Relaxed structures from a DFT study of C2H5 adsorbed on Si-terminated tetragonal MoSi2(112)

They can include metastable forms and reference structures, such as a clean host or a free molecule. Learned potentials proposed many of the starting structures, and made any amorphous part.

A slab (C2H5Mo24Si60), relaxed in rev-vdW-DF2 with the first 48 atoms held:
91
Lattice="12.8556 0 0 -3.222 9.6417 0 0 0 25" pbc="T T F"
Si 3.178 3.18 6
Si 9.606 3.18 6
Si -0.039 6.394 6
Si 6.389 6.394 6
Si 3.172 9.608 6
Si 9.6 9.608 6
Si 5.609 2.397 6.673
Si 12.036 2.397 6.673
Si 2.392 5.611 6.673
Si 8.82 5.611 6.673
Si -0.825 8.825 6.673
Si 5.603 8.825 6.673
Mo 1.581 1.583 7.321
Mo 8.009 1.583 7.321
Mo 4.793 4.797 7.321
Mo 11.22 4.797 7.321
Mo 1.576 8.011 7.321
Mo 8.004 8.011 7.321
Si 3.982 0.769 7.968
Si 10.41 0.769 7.968
Si 0.765 3.983 7.968
Si 7.193 3.983 7.968
Si 3.977 7.197 7.968
Si 10.404 7.197 7.968
Si 3.196 3.199 8.641
Si 9.624 3.199 8.641
Si -0.02 6.413 8.641
Si 6.407 6.413 8.641
Si 3.191 9.627 8.641
Si 9.619 9.627 8.641
Mo 5.597 2.385 9.289
Mo 12.024 2.385 9.289
Mo 2.38 5.599 9.289
Mo 8.808 5.599 9.289
Mo -0.836 8.813 9.289
Mo 5.591 8.813 9.289
Si 1.57 1.571 9.937
Si 7.997 1.571 9.937
Si 4.781 4.785 9.937
Si 11.209 4.785 9.937
Si 1.564 7.999 9.937
Si 7.992 7.999 9.937
Si 4 0.787 10.609
Si 10.428 0.787 10.609
Si 0.784 4.001 10.609
Si 7.212 4.001 10.609
Si 3.995 7.215 10.609
Si 10.423 7.215 10.609
Mo 3.19 3.191 11.262
Mo 9.615 3.19 11.262
Mo -0.027 6.404 11.264
Mo 6.409 6.401 11.254
Mo 3.18 9.624 11.258
Mo 9.613 9.618 11.261
Si 5.604 2.407 11.846
Si 12.033 2.404 11.846
Si 8.816 5.619 11.847
Si -0.823 8.831 11.847
Si 5.609 8.83 11.843
Si 2.398 5.613 11.866
Si 1.593 1.569 12.727
Si 8.014 1.569 12.724
Si 11.229 4.784 12.728
Si 1.595 7.989 12.743
Si 8.012 7.999 12.734
Si 4.787 4.798 12.765
Mo 4.017 7.228 13.142
Mo 4.023 0.81 13.174
Mo 10.45 0.807 13.173
Mo 0.801 4.016 13.161
Mo 7.231 4.019 13.169
Mo -2.406 7.234 13.167
Si 3.196 3.174 13.848
Si 9.642 3.145 13.861
Si 0.019 6.348 13.858
Si 6.424 6.369 13.855
Si 3.21 9.565 13.859
Si 9.64 9.573 13.858
Si -0.593 2.302 14.312
Si 5.807 2.305 14.315
Si 9.035 5.512 14.316
Si -0.603 8.718 14.316
Si 5.751 8.748 14.307
Si 2.601 5.526 14.482
C 2.597 5.612 16.389
H 2.239 6.625 16.643
H 3.66 5.576 16.686
H 0.722 4.578 16.819
H 2.147 3.526 16.858
C 1.783 4.536 17.106
H 1.844 4.654 18.199

A slab (C2H5Mo24Si60), relaxed in rev-vdW-DF2 with the first 48 atoms held:
91
Lattice="12.8556 0 0 -3.222 9.6417 0 0 0 25" pbc="T T F"
Si 3.178 3.18 6
Si 9.606 3.18 6
Si -0.039 6.394 6
Si 6.389 6.394 6
Si 3.172 9.608 6
Si 9.6 9.608 6
Si 5.609 2.397 6.673
Si 12.036 2.397 6.673
Si 2.392 5.611 6.673
Si 8.82 5.611 6.673
Si -0.825 8.825 6.673
Si 5.603 8.825 6.673
Mo 1.581 1.583 7.321
Mo 8.009 1.583 7.321
Mo 4.793 4.797 7.321
Mo 11.22 4.797 7.321
Mo 1.576 8.011 7.321
Mo 8.004 8.011 7.321
Si 3.982 0.769 7.968
Si 10.41 0.769 7.968
Si 0.765 3.983 7.968
Si 7.193 3.983 7.968
Si 3.977 7.197 7.968
Si 10.404 7.197 7.968
Si 3.196 3.199 8.641
Si 9.624 3.199 8.641
Si -0.02 6.413 8.641
Si 6.407 6.413 8.641
Si 3.191 9.627 8.641
Si 9.619 9.627 8.641
Mo 5.597 2.385 9.289
Mo 12.024 2.385 9.289
Mo 2.38 5.599 9.289
Mo 8.808 5.599 9.289
Mo -0.836 8.813 9.289
Mo 5.591 8.813 9.289
Si 1.57 1.571 9.937
Si 7.997 1.571 9.937
Si 4.781 4.785 9.937
Si 11.209 4.785 9.937
Si 1.564 7.999 9.937
Si 7.992 7.999 9.937
Si 4 0.787 10.609
Si 10.428 0.787 10.609
Si 0.784 4.001 10.609
Si 7.212 4.001 10.609
Si 3.995 7.215 10.609
Si 10.423 7.215 10.609
Mo 3.19 3.19 11.264
Mo 9.626 3.187 11.254
Mo -0.026 6.404 11.261
Mo 6.396 6.41 11.258
Mo 3.185 9.619 11.262
Mo 9.61 9.617 11.262
Si 12.033 2.405 11.847
Si 2.394 5.617 11.847
Si 8.826 5.616 11.844
Si -0.828 8.832 11.846
Si 5.599 8.835 11.846
Si 5.614 2.399 11.866
Si 1.59 1.57 12.728
Si 4.811 4.776 12.743
Si 11.228 4.785 12.734
Si 1.588 7.997 12.727
Si 8.009 7.997 12.724
Si 8.004 1.584 12.765
Mo 7.234 4.014 13.142
Mo 4.017 0.803 13.161
Mo 10.447 0.805 13.169
Mo 0.811 4.02 13.167
Mo -2.411 7.234 13.173
Mo 4.018 7.238 13.174
Si 3.19 9.603 13.848
Si 3.236 3.135 13.858
Si 9.641 3.155 13.855
Si 0.001 6.36 13.858
Si 6.427 6.351 13.859
Si 9.637 9.573 13.861
Si -0.605 2.298 14.316
Si 2.613 5.505 14.316
Si 8.967 5.534 14.308
Si -0.599 8.73 14.312
Si 5.801 8.733 14.315
Si 5.816 2.313 14.482
C 5.81 2.402 16.389
H 5.457 3.418 16.641
H 6.873 2.362 16.688
H 3.928 1.379 16.818
H 5.348 0.319 16.861
C 4.989 1.332 17.107
H 5.049 1.452 18.2

A slab (C2H5Mo24Si60), relaxed in rev-vdW-DF2 with the first 48 atoms held:
91
Lattice="12.8556 0 0 -3.222 9.6417 0 0 0 25" pbc="T T F"
Si 3.178 3.18 6
Si 9.606 3.18 6
Si -0.039 6.394 6
Si 6.389 6.394 6
Si 3.172 9.608 6
Si 9.6 9.608 6
Si 5.609 2.397 6.673
Si 12.036 2.397 6.673
Si 2.392 5.611 6.673
Si 8.82 5.611 6.673
Si -0.825 8.825 6.673
Si 5.603 8.825 6.673
Mo 1.581 1.583 7.321
Mo 8.009 1.583 7.321
Mo 4.793 4.797 7.321
Mo 11.22 4.797 7.321
Mo 1.576 8.011 7.321
Mo 8.004 8.011 7.321
Si 3.982 0.769 7.968
Si 10.41 0.769 7.968
Si 0.765 3.983 7.968
Si 7.193 3.983 7.968
Si 3.977 7.197 7.968
Si 10.404 7.197 7.968
Si 3.196 3.199 8.641
Si 9.624 3.199 8.641
Si -0.02 6.413 8.641
Si 6.407 6.413 8.641
Si 3.191 9.627 8.641
Si 9.619 9.627 8.641
Mo 5.597 2.385 9.289
Mo 12.024 2.385 9.289
Mo 2.38 5.599 9.289
Mo 8.808 5.599 9.289
Mo -0.836 8.813 9.289
Mo 5.591 8.813 9.289
Si 1.57 1.571 9.937
Si 7.997 1.571 9.937
Si 4.781 4.785 9.937
Si 11.209 4.785 9.937
Si 1.564 7.999 9.937
Si 7.992 7.999 9.937
Si 4 0.787 10.609
Si 10.428 0.787 10.609
Si 0.784 4.001 10.609
Si 7.212 4.001 10.609
Si 3.995 7.215 10.609
Si 10.423 7.215 10.609
Mo 3.198 3.187 11.254
Mo 9.618 3.189 11.264
Mo -0.031 6.41 11.258
Mo 6.402 6.404 11.26
Mo 3.182 9.618 11.262
Mo 9.612 9.619 11.261
Si 5.605 2.405 11.847
Si 2.398 5.615 11.844
Si 8.822 5.617 11.845
Si -0.829 8.835 11.845
Si 5.6 8.832 11.847
Si 12.043 2.4 11.867
Si 8.019 1.571 12.729
Si 4.801 4.785 12.735
Si 11.239 4.776 12.746
Si 1.582 7.997 12.723
Si 8.014 7.997 12.726
Si 1.576 1.584 12.766
Mo 0.807 4.014 13.141
Mo 4.019 0.805 13.169
Mo 10.445 0.801 13.163
Mo 7.239 4.02 13.167
Mo -2.41 7.239 13.173
Mo 4.017 7.235 13.173
Si 9.618 9.602 13.845
Si 9.666 3.137 13.859
Si 3.213 3.155 13.856
Si -0.001 6.352 13.858
Si 6.429 6.361 13.856
Si 3.21 9.574 13.86
Si 5.823 2.299 14.316
Si 2.538 5.536 14.309
Si 9.031 5.514 14.313
Si -0.629 8.735 14.314
Si 5.828 8.732 14.316
Si -0.608 2.309 14.485
C -0.617 2.365 16.396
H -0.24 4.506 16.63
H 11.527 1.598 16.744
H 0.392 2.041 16.707
H 10.897 4.066 16.702
C -0.946 3.739 16.986
H -0.897 3.719 18.086

A slab (C2H5Mo24Si60), relaxed in rev-vdW-DF2 with the first 48 atoms held:
91
Lattice="12.8556 0 0 -3.222 9.6417 0 0 0 25" pbc="T T F"
Si 3.178 3.18 6
Si 9.606 3.18 6
Si -0.039 6.394 6
Si 6.389 6.394 6
Si 3.172 9.608 6
Si 9.6 9.608 6
Si 5.609 2.397 6.673
Si 12.036 2.397 6.673
Si 2.392 5.611 6.673
Si 8.82 5.611 6.673
Si -0.825 8.825 6.673
Si 5.603 8.825 6.673
Mo 1.581 1.583 7.321
Mo 8.009 1.583 7.321
Mo 4.793 4.797 7.321
Mo 11.22 4.797 7.321
Mo 1.576 8.011 7.321
Mo 8.004 8.011 7.321
Si 3.982 0.769 7.968
Si 10.41 0.769 7.968
Si 0.765 3.983 7.968
Si 7.193 3.983 7.968
Si 3.977 7.197 7.968
Si 10.404 7.197 7.968
Si 3.196 3.199 8.641
Si 9.624 3.199 8.641
Si -0.02 6.413 8.641
Si 6.407 6.413 8.641
Si 3.191 9.627 8.641
Si 9.619 9.627 8.641
Mo 5.597 2.385 9.289
Mo 12.024 2.385 9.289
Mo 2.38 5.599 9.289
Mo 8.808 5.599 9.289
Mo -0.836 8.813 9.289
Mo 5.591 8.813 9.289
Si 1.57 1.571 9.937
Si 7.997 1.571 9.937
Si 4.781 4.785 9.937
Si 11.209 4.785 9.937
Si 1.564 7.999 9.937
Si 7.992 7.999 9.937
Si 4 0.787 10.609
Si 10.428 0.787 10.609
Si 0.784 4.001 10.609
Si 7.212 4.001 10.609
Si 3.995 7.215 10.609
Si 10.423 7.215 10.609
Mo 3.19 3.192 11.263
Mo 9.616 3.189 11.262
Mo -0.027 6.404 11.263
Mo 6.409 6.401 11.254
Mo 3.18 9.624 11.258
Mo 9.613 9.618 11.26
Si 5.605 2.408 11.846
Si 12.033 2.403 11.847
Si 8.816 5.619 11.847
Si -0.823 8.831 11.846
Si 5.608 8.83 11.844
Si 2.399 5.613 11.866
Si 1.593 1.57 12.727
Si 8.014 1.569 12.724
Si 11.229 4.784 12.728
Si 1.594 7.99 12.743
Si 8.012 7.999 12.732
Si 4.787 4.798 12.769
Mo 4.017 7.229 13.142
Mo 4.023 0.81 13.174
Mo 10.45 0.807 13.173
Mo 0.801 4.016 13.163
Mo 7.231 4.019 13.168
Mo -2.406 7.234 13.167
Si 3.195 3.179 13.849
Si 9.643 3.146 13.86
Si 0.018 6.351 13.856
Si 6.425 6.369 13.854
Si 3.21 9.566 13.859
Si 9.641 9.575 13.857
Si -0.593 2.303 14.315
Si 5.804 2.308 14.314
Si 9.033 5.512 14.317
Si -0.609 8.724 14.315
Si 5.752 8.747 14.309
Si 2.58 5.539 14.483
C 2.561 5.599 16.394
H 4.481 4.605 16.74
H 1.925 4.768 16.741
H 4.582 6.377 16.686
H 2.052 6.539 16.672
C 3.957 5.533 17.018
H 3.902 5.57 18.117

A slab (C2H5Mo24Si60), relaxed in rev-vdW-DF2 with the first 48 atoms held:
91
Lattice="12.8556 0 0 -3.222 9.6417 0 0 0 25" pbc="T T F"
Si 3.178 3.18 6
Si 9.606 3.18 6
Si -0.039 6.394 6
Si 6.389 6.394 6
Si 3.172 9.608 6
Si 9.6 9.608 6
Si 5.609 2.397 6.673
Si 12.036 2.397 6.673
Si 2.392 5.611 6.673
Si 8.82 5.611 6.673
Si -0.825 8.825 6.673
Si 5.603 8.825 6.673
Mo 1.581 1.583 7.321
Mo 8.009 1.583 7.321
Mo 4.793 4.797 7.321
Mo 11.22 4.797 7.321
Mo 1.576 8.011 7.321
Mo 8.004 8.011 7.321
Si 3.982 0.769 7.968
Si 10.41 0.769 7.968
Si 0.765 3.983 7.968
Si 7.193 3.983 7.968
Si 3.977 7.197 7.968
Si 10.404 7.197 7.968
Si 3.196 3.199 8.641
Si 9.624 3.199 8.641
Si -0.02 6.413 8.641
Si 6.407 6.413 8.641
Si 3.191 9.627 8.641
Si 9.619 9.627 8.641
Mo 5.597 2.385 9.289
Mo 12.024 2.385 9.289
Mo 2.38 5.599 9.289
Mo 8.808 5.599 9.289
Mo -0.836 8.813 9.289
Mo 5.591 8.813 9.289
Si 1.57 1.571 9.937
Si 7.997 1.571 9.937
Si 4.781 4.785 9.937
Si 11.209 4.785 9.937
Si 1.564 7.999 9.937
Si 7.992 7.999 9.937
Si 4 0.787 10.609
Si 10.428 0.787 10.609
Si 0.784 4.001 10.609
Si 7.212 4.001 10.609
Si 3.995 7.215 10.609
Si 10.423 7.215 10.609
Mo 3.19 3.19 11.26
Mo 9.613 3.197 11.258
Mo -0.029 6.404 11.262
Mo 6.4 6.405 11.261
Mo 3.185 9.617 11.264
Mo 9.621 9.614 11.254
Si 5.61 2.403 11.845
Si 12.042 2.401 11.844
Si 2.389 5.618 11.847
Si 8.816 5.622 11.845
Si -0.829 8.833 11.847
Si 5.609 8.828 11.867
Si 1.589 1.571 12.735
Si 8.027 1.563 12.746
Si 4.803 4.783 12.726
Si 11.226 4.784 12.723
Si 1.585 7.998 12.729
Si 7.998 8.012 12.766
Mo 10.451 0.8 13.141
Mo 4.027 0.806 13.167
Mo 0.806 4.021 13.173
Mo 7.234 4.025 13.173
Mo -2.414 7.233 13.169
Mo 4.012 7.229 13.163
Si 6.406 6.389 13.846
Si 3.218 3.147 13.856
Si 9.644 3.138 13.858
Si -0.001 6.359 13.86
Si 3.233 9.565 13.858
Si 9.635 9.583 13.856
Si -0.674 2.323 14.309
Si 5.82 2.299 14.313
Si 2.617 5.517 14.316
Si 9.015 5.521 14.314
Si -0.609 8.726 14.316
Si 5.813 8.738 14.485
C 5.799 8.798 16.396
H 9.399 1.297 16.627
H 7.68 0.859 16.697
H 5.085 8.033 16.743
H 6.807 8.472 16.709
C 8.692 0.531 16.983
H 8.74 0.513 18.082
